Relaxed point defects in SGe2Se (R3m)

Each is one defect in a periodic cell, named by the atoms that it adds and removes. Nearby atoms may have rearranged, and its site needn't be the most stable one. Unless it was free, the lattice is the bulk crystal's, which may come from another functional.

One S vacancy (Ge24S11Se12, charge -2), loosely relaxed in r2SCAN+rVV10:
47
Lattice="-7.369 2.1272 -7.6385 -1.8423 -7.4454 -7.6385 -9.2113 1.0636 7.6385" pbc="T T T"
Ge -9.274 -3.181 -12.019
Se -9.189 -5.315 -10.672
S -5.466 -1.145 -7.554
S -14.745 -4.26 -7.532
S -7.402 -4.287 -7.512
S -11.07 -4.233 -7.516
S -3.694 -4.198 -7.539
S -12.88 -1.052 -7.496
S -9.244 -1.103 -7.527
Ge -16.921 -3.353 -6.619
Ge -7.285 0.21 -6.618
Ge -3.445 -6.394 -6.547
Ge -7.349 -6.399 -6.325
Ge -9.223 -3.196 -6.306
Ge -5.543 -3.216 -6.317
Ge -12.883 -3.141 -6.298
Ge -10.975 0.037 -6.33
Ge -15.179 -2.387 -4.805
Ge -7.355 -1.837 -4.669
Ge -5.399 -5.399 -4.54
Ge -9.193 1.066 -4.462
Ge -12.864 -5.313 -4.41
Ge -9.092 -5.277 -4.389
Ge -11.102 -2.123 -4.396
Ge -3.691 -2.138 -4.375
Ge -12.894 0.991 -4.392
Ge -5.562 1.019 -4.42
Se -7.292 -4.257 -3.145
Se -14.752 -4.239 -3.138
Se -16.566 -1.102 -3.13
Se -12.876 -1.074 -3.088
Se -9.155 -1.052 -3.115
Se -11.021 2.139 -3.082
Se -11.014 -4.27 -3.033
Se -3.71 -4.267 -3.004
Se -5.555 -1.084 -3.05
Se -1.834 -1.054 -3.016
S -9.204 -3.161 0.117
S -11.011 0.032 0.093
S -7.34 -0.034 0.124
S -3.664 -0.01 0.116
Ge -11.027 -2.115 1.281
Ge -12.895 1.078 1.27
Ge -9.182 1.074 1.297
Ge -7.304 -2.139 1.355
Ge -9.191 -1.042 3.239
Se -7.36 0.007 4.604

One S vacancy (Ge24S11Se12, charge -3, atomic moments summing to 0.6 μB), loosely relaxed in r2SCAN+rVV10:
47
Lattice="-7.369 2.1272 -7.6385 -1.8423 -7.4454 -7.6385 -9.2113 1.0636 7.6385" pbc="T T T"
Ge -9.326 -3.219 -12.091
Se -9.187 -5.311 -10.709
S -14.659 -4.298 -7.55
S -7.391 -4.28 -7.497
S -11.047 -4.246 -7.496
S -3.687 -4.182 -7.527
S -12.886 -1.062 -7.484
S -9.24 -1.102 -7.514
S -5.446 -1.127 -7.537
Ge -16.963 -3.391 -6.749
Ge -7.275 0.238 -6.583
Ge -3.427 -6.412 -6.536
Ge -7.345 -6.39 -6.3
Ge -12.878 -3.164 -6.284
Ge -9.196 -3.192 -6.285
Ge -5.497 -3.19 -6.296
Ge -10.986 0.033 -6.328
Ge -15.254 -2.431 -4.876
Ge -7.363 -1.831 -4.651
Ge -5.412 -5.391 -4.517
Ge -5.583 1.004 -4.466
Ge -9.206 1.09 -4.48
Ge -12.872 -5.317 -4.408
Ge -9.105 -5.276 -4.379
Ge -3.715 -2.155 -4.387
Ge -11.103 -2.115 -4.39
Ge -12.896 0.989 -4.383
Se -14.772 -4.238 -3.167
Se -16.587 -1.132 -3.173
Se -7.315 -4.248 -3.119
Se -12.875 -1.071 -3.084
Se -5.544 -1.08 -3.052
Se -9.161 -1.023 -3.111
Se -11.008 2.131 -3.069
Se -11.031 -4.259 -3.018
Se -3.712 -4.249 -3.009
Se -1.822 -1.057 -3.02
S -9.208 -3.111 0.109
S -10.995 0.026 0.116
S -7.337 -0.021 0.146
S -3.694 -0.004 0.126
Ge -10.997 -2.1 1.296
Ge -12.849 1.099 1.283
Ge -9.162 1.084 1.334
Ge -7.307 -2.142 1.373
Ge -9.197 -1.064 3.235
Se -7.36 -0.004 4.62

One Se vacancy (Ge24S12Se11, charge -2), loosely relaxed in r2SCAN+rVV10:
47
Lattice="-7.369 2.1272 -7.6385 -1.8423 -7.4454 -7.6385 -9.2113 1.0636 7.6385" pbc="T T T"
Ge -9.281 -3.48 -11.833
Se -5.628 -5.306 -10.742
S -7.362 -4.28 -7.624
S -3.637 -4.266 -7.582
S -14.782 -4.247 -7.584
S -11.053 -4.226 -7.612
S -7.365 2.122 -7.629
S -9.174 -0.996 -7.522
Ge -7.243 -0.047 -6.479
Ge -7.394 -6.393 -6.407
Ge -3.627 -6.348 -6.405
Ge -16.581 -3.215 -6.353
Ge -9.233 -3.209 -6.415
Ge -5.505 -3.198 -6.431
Ge -12.938 -3.082 -6.414
Ge -10.515 0.298 -5.982
Ge -12.968 -5.294 -4.457
Ge -9.233 -5.326 -4.48
Ge -5.496 -5.337 -4.456
Ge -14.827 -2.151 -4.471
Ge -7.37 -2.151 -4.462
Ge -11.099 -2.103 -4.545
Ge -3.663 -2.098 -4.501
Ge -12.882 1.01 -4.541
Ge -5.843 1.091 -4.3
Ge -8.756 1.229 -4.2
Se -12.897 -1.068 -3.154
Se -7.386 -4.299 -3.109
Se -11.075 -4.229 -3.146
Se -3.73 -4.202 -3.082
Se -9.2 -1.103 -3.13
Se -5.537 -1.089 -3.105
Se -16.584 -1.031 -3.113
Se -10.973 2.12 -3.135
S -5.667 -3.206 0.049
S -14.689 -0.023 -0.041
S -7.432 0.02 0.03
S -9.295 -3.246 0.125
S -3.618 -0.019 0.138
S -11.144 0.143 0.079
Ge -7.346 -2.14 1.24
Ge -9.357 1.063 1.218
Ge -12.936 1.126 1.308
Ge -11.07 -2.59 1.592
Ge -9.233 -1.051 3.116
Se -11.058 0.022 4.514
Se -7.35 -0.012 4.484

One Se vacancy (Ge24S12Se11, charge -3, atomic moments summing to 0.6 μB), relaxed in r2SCAN+rVV10:
47
Lattice="-7.369 2.1272 -7.6385 -1.8423 -7.4454 -7.6385 -9.2113 1.0636 7.6385" pbc="T T T"
Ge -9.267 -3.519 -11.824
Se -5.591 -5.309 -10.763
S -14.788 -4.251 -7.593
S -7.376 -4.27 -7.616
S -3.655 -4.281 -7.565
S -11.056 -4.2 -7.623
S -7.38 2.112 -7.602
S -9.167 -0.99 -7.515
Ge -7.391 -6.394 -6.405
Ge -3.642 -6.357 -6.368
Ge -9.222 -3.18 -6.411
Ge -5.496 -3.183 -6.411
Ge -12.925 -3.081 -6.429
Ge -7.229 -0.008 -6.413
Ge -16.569 -3.247 -6.346
Ge -10.483 0.31 -5.964
Ge -11.098 -2.104 -4.559
Ge -5.524 -5.353 -4.461
Ge -12.948 -5.297 -4.489
Ge -9.236 -5.327 -4.508
Ge -14.818 -2.151 -4.485
Ge -7.389 -2.143 -4.471
Ge -3.687 -2.115 -4.512
Ge -12.892 1.03 -4.544
Ge -5.837 1.132 -4.309
Ge -8.746 1.268 -4.122
Se -11.076 -4.236 -3.154
Se -12.892 -1.062 -3.163
Se -7.397 -4.281 -3.123
Se -3.745 -4.219 -3.089
Se -9.211 -1.106 -3.124
Se -5.54 -1.094 -3.118
Se -16.57 -1.031 -3.124
Se -11.051 2.133 -3.121
S -5.659 -3.212 0.037
S -14.697 -0.037 -0.017
S -7.394 0.005 0.019
S -9.291 -3.273 0.13
S -3.626 -0.027 0.135
S -11.108 0.129 0.077
Ge -7.335 -2.143 1.228
Ge -9.347 1.075 1.207
Ge -12.938 1.121 1.305
Ge -11.065 -2.62 1.594
Ge -9.248 -1.049 3.088
Se -11.062 0.02 4.499
Se -7.371 -0.004 4.475

One interstitial S atom (Ge24S13Se12, charge -2), loosely relaxed in r2SCAN+rVV10:
49
Lattice="-7.369 2.1272 -7.6385 -1.8423 -7.4454 -7.6385 -9.2113 1.0636 7.6385" pbc="T T T"
Ge -9.224 -3.208 -12.028
Se -9.202 -5.3 -10.614
S -7.312 -4.256 -7.556
S -14.777 -4.197 -7.588
S -3.725 -4.797 -7.529
S -10.913 -4.158 -7.488
S -12.863 -1.071 -7.497
S -6.024 -0.745 -7.523
S -9.283 -1.006 -7.449
S -7.471 2.115 -7.382
Ge -5.278 -3.18 -6.562
Ge -12.857 -3.221 -6.354
Ge -7.223 -6.335 -6.301
Ge -16.537 -3.128 -6.343
Ge -9.074 -3.136 -6.328
Ge -11.079 -0.038 -6.254
Ge -3.703 -6.51 -6.156
Ge -7.52 0.109 -6.153
Ge -14.766 -2.151 -4.498
Ge -10.976 -2.157 -4.456
Ge -12.833 -5.348 -4.438
Ge -9.104 -5.263 -4.352
Ge -3.643 -2.098 -4.361
Ge -12.863 1.128 -4.433
Ge -5.544 1.061 -4.377
Ge -5.467 -5.287 -4.299
Ge -7.324 -2.078 -4.335
Ge -9.247 1.056 -4.252
Se -12.86 -1.074 -3.257
Se -14.701 -4.217 -3.091
Se -16.497 -1.065 -3.069
Se -11.016 -4.253 -3.048
Se -3.597 -4.215 -2.96
Se -9.193 -1.12 -2.969
Se -5.467 -1.01 -2.964
Se -7.295 -4.194 -2.943
Se -11.102 2.173 -2.933
S -12.847 -0.992 -0.218
S -10.405 0.276 0.012
S -9.147 -3.191 0.067
S -3.67 -0.123 0.204
S -7.154 0.05 0.168
Ge -11.033 -1.835 1.043
Ge -13.073 0.966 1.062
Ge -7.325 -2.113 1.301
Ge -8.931 1.171 1.369
Ge -9.178 -1.014 3.238
Se -10.971 0.035 4.643
Se -7.322 0.022 4.599

One interstitial Se atom (Ge24S12Se13, charge -2), loosely relaxed in r2SCAN+rVV10:
49
Lattice="-7.369 2.1272 -7.6385 -1.8423 -7.4454 -7.6385 -9.2113 1.0636 7.6385" pbc="T T T"
S -9.233 -5.311 -15.179
Ge -9.188 -3.046 -12.137
Se -9.222 -5.286 -10.695
Se -5.581 -5.333 -10.685
Se -7.379 -2.181 -10.52
S -4.008 -4.365 -7.725
S -7.478 -4.239 -7.471
S -9.28 -1.049 -7.46
S -5.579 -1.025 -7.54
S -14.697 -4.213 -7.395
S -11.062 -4.183 -7.433
S -12.866 -1.048 -7.44
Ge -3.698 -6.308 -6.393
Ge -5.532 -3.161 -6.364
Ge -16.559 -3.127 -6.387
Ge -7.449 -6.397 -6.323
Ge -9.242 -3.163 -6.252
Ge -7.365 0.05 -6.331
Ge -12.851 -3.132 -6.222
Ge -11.067 0.027 -6.244
Ge -5.482 -5.254 -4.509
Ge -3.621 -2.089 -4.452
Ge -12.941 -5.361 -4.352
Ge -11.078 -2.087 -4.376
Ge -7.326 -2.07 -4.426
Ge -9.184 1.138 -4.424
Ge -5.592 1.054 -4.395
Ge -9.192 -5.34 -4.286
Ge -14.831 -2.121 -4.344
Ge -12.951 1.171 -4.279
Se -7.276 -4.19 -3.128
Se -3.697 -4.229 -3.067
Se -9.201 -1.015 -3.062
Se -10.993 2.233 -3.12
Se -11.076 -4.224 -3.02
Se -12.927 -1.034 -3.019
Se -5.582 -1.015 -3.002
Se -1.908 -0.982 -2.858
Ge -11.002 -2.052 -0.591
S -11.21 0.592 -0.364
S -8.805 -3.57 -0.311
S -7.458 -0.023 0.081
S -3.748 -0.022 0.157
Ge -7.535 -2.205 1.221
Ge -9.403 0.959 1.222
Ge -12.842 1.088 1.235
Se -10.584 -1.744 1.787
Ge -8.995 -0.913 3.661
Se -7.052 0.238 5.012

One interstitial Ge atom (Ge25S12Se12, charge +2), relaxed in r2SCAN+rVV10:
49
Lattice="-7.369 2.1272 -7.6385 -1.8423 -7.4454 -7.6385 -9.2113 1.0636 7.6385" pbc="T T T"
Ge -9.123 -3.205 -12.11
Se -9.148 -5.279 -10.706
S -11.066 -4.265 -7.599
S -7.44 -4.294 -7.607
S -3.686 -4.294 -7.623
S -18.393 -4.214 -7.595
S -14.698 -4.2 -7.627
S -5.563 -1.039 -7.626
S -12.867 -0.99 -7.462
S -9.308 -1.028 -7.455
Ge -5.544 -3.19 -6.458
Ge -7.464 -6.367 -6.378
Ge -9.235 -3.273 -6.385
Ge -12.868 -3.23 -6.377
Ge -16.517 -3.146 -6.442
Ge -7.277 0.099 -6.369
Ge -3.583 -6.322 -6.346
Ge -11.02 0.013 -6.061
Ge -3.707 -2.125 -4.666
Ge -5.602 -5.375 -4.5
Ge -12.917 -5.269 -4.464
Ge -7.443 -2.196 -4.477
Ge -5.508 1.141 -4.469
Ge -9.243 -5.335 -4.395
Ge -14.704 -2.121 -4.393
Ge -9.189 1.072 -4.357
Ge -11.067 -2.132 -4.34
Ge -12.911 1.051 -4.337
Se -3.698 -4.238 -3.232
Se -5.512 -1.06 -3.213
Se -14.723 -4.26 -3.066
Se -7.372 -4.276 -3.08
Se -16.571 -1.044 -3.062
Se -11.075 -4.302 -3.044
Se -12.895 -1.068 -2.988
Se -9.171 -1.079 -3.038
Se -11.044 2.166 -3.039
Ge -3.687 -2.127 -1.438
S -9.164 -3.173 0.013
S -11.056 -0.002 -0.025
S -7.392 -0.019 0.029
S -3.669 -0.086 0.213
Ge -11.042 -2.116 1.164
Ge -12.877 1.066 1.158
Ge -9.242 1.055 1.208
Ge -7.414 -2.057 1.278
Ge -9.157 -1.124 3.161
Se -11.055 -0.036 4.432
Se -7.411 0.001 4.593

Ge in place of one S atom (Ge25S11Se12, charge -2), relaxed in r2SCAN+rVV10:
48
Lattice="-7.369 2.1272 -7.6385 -1.8423 -7.4454 -7.6385 -9.2113 1.0636 7.6385" pbc="T T T"
Ge -9.241 -3.22 -12.139
Se -9.211 -5.317 -10.77
Se -5.55 -5.322 -10.713
Se -7.377 -2.15 -10.714
S -9.246 -1.125 -7.551
S -14.676 -4.275 -7.544
S -11.064 -4.263 -7.502
S -7.396 -4.27 -7.513
S -3.697 -4.187 -7.538
S -12.932 -1.084 -7.529
S -5.474 -1.108 -7.545
Ge -3.584 -6.411 -6.461
Ge -16.665 -3.236 -6.473
Ge -7.343 0.109 -6.466
Ge -11.041 0.009 -6.378
Ge -7.361 -6.382 -6.313
Ge -12.888 -3.19 -6.321
Ge -9.201 -3.171 -6.32
Ge -5.483 -3.168 -6.312
Ge -5.492 -5.363 -4.492
Ge -14.855 -2.197 -4.518
Ge -7.391 -2.073 -4.488
Ge -9.22 1.052 -4.507
Ge -5.564 1.053 -4.498
Ge -12.903 -5.322 -4.384
Ge -9.171 -5.304 -4.376
Ge -11.098 -2.125 -4.441
Ge -3.719 -2.147 -4.438
Ge -12.91 1.032 -4.427
Se -3.685 -4.264 -3.096
Se -7.351 -4.241 -3.063
Se -12.907 -1.073 -3.089
Se -5.53 -1.055 -3.093
Se -9.218 -1.03 -3.094
Se -11.016 2.107 -3.099
Se -11.058 -4.211 -3.045
Se -1.849 -1.078 -3.031
S -9.211 -3.123 0.106
S -11.025 0.014 0.122
S -7.383 0.002 0.134
S -3.77 -0.001 0.097
Ge -11.024 -2.096 1.297
Ge -7.359 -2.117 1.318
Ge -12.865 1.078 1.286
Ge -9.183 1.084 1.354
Ge -9.217 -1.076 3.257
Se -7.326 -0.018 4.613
Ge -9.22 1.064 7.318

Ge in place of one Se atom (Ge25S12Se11, charge -2), loosely relaxed in r2SCAN+rVV10:
48
Lattice="-7.369 2.1272 -7.6385 -1.8423 -7.4454 -7.6385 -9.2113 1.0636 7.6385" pbc="T T T"
Ge -9.228 -3.342 -11.986
Ge -9.198 -5.316 -10.454
S -7.379 -4.253 -7.6
S -3.699 -4.275 -7.565
S -14.784 -4.235 -7.553
S -11.098 -4.224 -7.606
S -5.537 -1.069 -7.568
S -9.197 -1.049 -7.567
S -12.897 -1.064 -7.549
S -7.379 2.115 -7.54
Ge -7.366 -6.389 -6.414
Ge -9.209 -3.182 -6.418
Ge -5.498 -3.175 -6.379
Ge -12.876 -3.145 -6.385
Ge -3.65 -6.372 -6.34
Ge -16.562 -3.183 -6.326
Ge -7.329 0.023 -6.337
Ge -10.887 0.093 -6.275
Ge -12.91 -5.318 -4.493
Ge -9.22 -5.33 -4.506
Ge -5.533 -5.341 -4.453
Ge -11.062 -2.137 -4.482
Ge -7.392 -2.139 -4.462
Ge -3.706 -2.14 -4.483
Ge -12.903 1.056 -4.482
Ge -14.765 -2.144 -4.448
Ge -5.661 1.119 -4.35
Ge -9.075 1.137 -4.341
Se -14.696 -4.257 -3.107
Se -11.05 -4.266 -3.132
Se -7.384 -4.269 -3.118
Se -3.715 -4.228 -3.102
Se -12.876 -1.057 -3.114
Se -9.22 -1.093 -3.108
Se -5.521 -1.112 -3.11
Se -16.563 -1.037 -3.102
Se -11.082 2.122 -3.101
S -7.352 -0.052 0.046
S -9.212 -3.244 0.086
S -11.055 -0.009 0.086
S -3.663 0.001 0.068
Ge -9.262 1.036 1.216
Ge -11.032 -2.225 1.328
Ge -7.308 -2.141 1.26
Ge -12.955 1.118 1.323
Ge -9.221 -1.085 3.149
Se -11.04 0.004 4.513
Se -7.369 -0.002 4.506

One Ge vacancy (Ge47S24Se24, charge -2), relaxed in r2SCAN+rVV10:
95
Lattice="-3.6845 10.6362 7.6385 11.0535 2.1272 -7.6385 -5.5268 11.6999 -7.6385" pbc="T T T"
Ge 3.666 12.753 -12.118
Se 3.68 10.668 -10.736
Se 1.819 13.825 -10.694
Se 5.519 13.824 -10.703
Se 3.673 17.033 -10.691
S 5.569 5.293 -7.586
S 9.209 5.454 -7.638
S 0.032 8.485 -7.579
S 3.708 8.495 -7.572
S 7.364 8.537 -7.576
S -5.436 11.641 -7.606
S -1.81 11.68 -7.588
S 1.853 11.685 -7.573
S 5.531 11.693 -7.568
S -3.722 14.863 -7.58
S -0.013 14.877 -7.568
S 3.695 14.877 -7.575
S -1.859 18.081 -7.568
S 1.84 18.083 -7.573
S 0.002 21.305 -7.584
Ge 3.747 6.349 -6.395
Ge 7.481 6.356 -6.43
Ge -1.829 9.561 -6.398
Ge 1.861 9.559 -6.383
Ge 5.551 9.566 -6.376
Ge -3.758 12.679 -6.431
Ge -0.012 12.741 -6.386
Ge 3.687 12.756 -6.374
Ge -1.89 15.931 -6.394
Ge 1.836 15.953 -6.388
Ge -0.005 19.191 -6.398
Ge 3.694 19.157 -6.389
Ge 1.879 22.434 -6.433
Ge 3.684 4.236 -4.466
Ge 7.36 4.257 -4.482
Ge -1.864 7.447 -4.455
Ge 1.84 7.441 -4.452
Ge 5.538 7.447 -4.464
Ge -0.02 10.639 -4.454
Ge -5.534 13.838 -4.477
Ge -1.879 13.819 -4.47
Ge -3.723 17.028 -4.461
Ge -0.038 17.031 -4.461
Ge -1.875 20.225 -4.462
Ge 1.827 20.234 -4.473
Ge 3.671 10.638 -4.431
Ge 7.345 10.642 -4.428
Ge -3.727 10.655 -4.444
Ge 1.805 13.834 -4.435
Ge 5.497 13.84 -4.424
Ge 3.652 17.031 -4.437
Se 3.672 2.127 -3.074
Se -1.858 5.335 -3.081
Se 1.844 5.322 -3.085
Se 5.539 5.308 -3.108
Se -3.692 8.513 -3.09
Se -0.01 8.507 -3.093
Se 3.676 8.502 -3.082
Se 7.359 8.517 -3.07
Se -1.855 11.696 -3.089
Se 1.814 11.697 -3.078
Se 5.509 11.712 -3.057
Se -3.722 14.872 -3.096
Se -0.031 14.9 -3.085
Se 3.66 14.9 -3.063
Se -5.548 18.092 -3.077
Se -1.857 18.087 -3.094
Se 1.814 18.096 -3.089
Se -3.704 21.283 -3.078
S 3.564 12.689 -0.001
S -7.34 19.116 0.048
S -0.005 6.419 0.06
S 1.803 9.545 0.059
S -1.857 9.577 0.057
S -0.028 12.749 0.058
S -3.681 12.754 0.069
S -5.514 15.942 0.063
S -1.82 15.936 0.067
Ge -0.105 4.227 1.207
Ge 3.657 10.731 1.202
Ge 1.924 13.744 1.204
Ge 1.826 7.448 1.263
Ge -1.837 7.453 1.258
Ge -3.677 10.632 1.262
Ge -0.001 10.629 1.255
Ge -5.52 13.825 1.262
Ge -1.822 13.809 1.259
Ge -3.663 17.006 1.255
Ge -1.859 5.294 3.202
Ge -0.015 8.516 3.193
Ge -1.861 11.71 3.207
Ge 1.852 11.718 3.196
Ge -3.696 14.893 3.204
Se -1.852 9.578 4.567
Se -3.703 12.769 4.58
